Relaxed point defects in LiAu3Ga (P21/m)

Each is one defect in a periodic cell, named by the atoms that it adds and removes. Nearby atoms may have rearranged, and its site needn't be the most stable one. Unless it was free, the lattice is the bulk crystal's, which may come from another functional.

One Ga vacancy (Au36Ga11Li12), relaxed in r2SCAN:
59
Lattice="0 9.3402 0 6.8067 0 7.2496 8.1871 0 -7.2307" pbc="T T T"
Li 7.417 1.168 -5.897
Li 7.403 5.838 -5.879
Au 8.858 3.503 -5.615
Au 8.858 8.172 -5.615
Ga 6.165 3.319 -4.584
Ga 6.165 8.356 -4.584
Au 10.138 1.168 -4.418
Au 5.146 5.838 -4.408
Au 10.145 5.838 -4.404
Au 6.563 1.168 -3.166
Au 8.097 3.568 -2.854
Au 8.097 8.107 -2.854
Ga 11.812 1.168 -2.492
Ga 6.885 5.838 -2.545
Ga 11.869 5.838 -2.523
Au 4.211 1.168 -1.59
Au 9.238 1.168 -1.642
Au 4.315 5.838 -1.633
Au 9.346 5.838 -1.573
Li 5.763 3.429 -1.38
Li 5.763 8.246 -1.38
Li 10.736 3.488 -1.195
Li 10.736 8.187 -1.195
Au 6.635 1.168 -0.134
Au 3.391 3.522 -0.066
Au 8.338 3.497 -0.077
Au 3.391 8.154 -0.066
Au 8.338 8.179 -0.077
Au 1.574 1.168 0.043
Au 6.588 5.838 0.038
Au 13.322 3.462 0.073
Au 1.574 5.838 0.069
Au 11.634 5.838 0.076
Au 13.322 8.214 0.073
Au 11.609 1.168 0.17
Li 4.255 1.168 1.183
Li 9.176 1.168 1.178
Li 4.212 5.838 1.222
Li 9.222 5.838 1.238
Au 5.666 3.508 1.591
Au 10.643 3.475 1.609
Au 5.666 8.168 1.591
Au 10.643 8.2 1.609
Ga 3.146 3.498 2.527
Ga 8.116 3.498 2.521
Ga 3.146 8.177 2.527
Ga 8.116 8.178 2.521
Au 6.924 1.168 2.739
Au 6.95 5.838 2.832
Au 9.812 3.503 4.427
Au 9.812 8.172 4.427
Au 4.827 3.493 4.468
Au 4.827 8.182 4.468
Ga 8.585 1.168 4.677
Ga 8.636 5.838 4.743
Au 6.09 1.168 5.655
Au 6.087 5.838 5.701
Li 7.517 3.506 6.049
Li 7.517 8.169 6.049
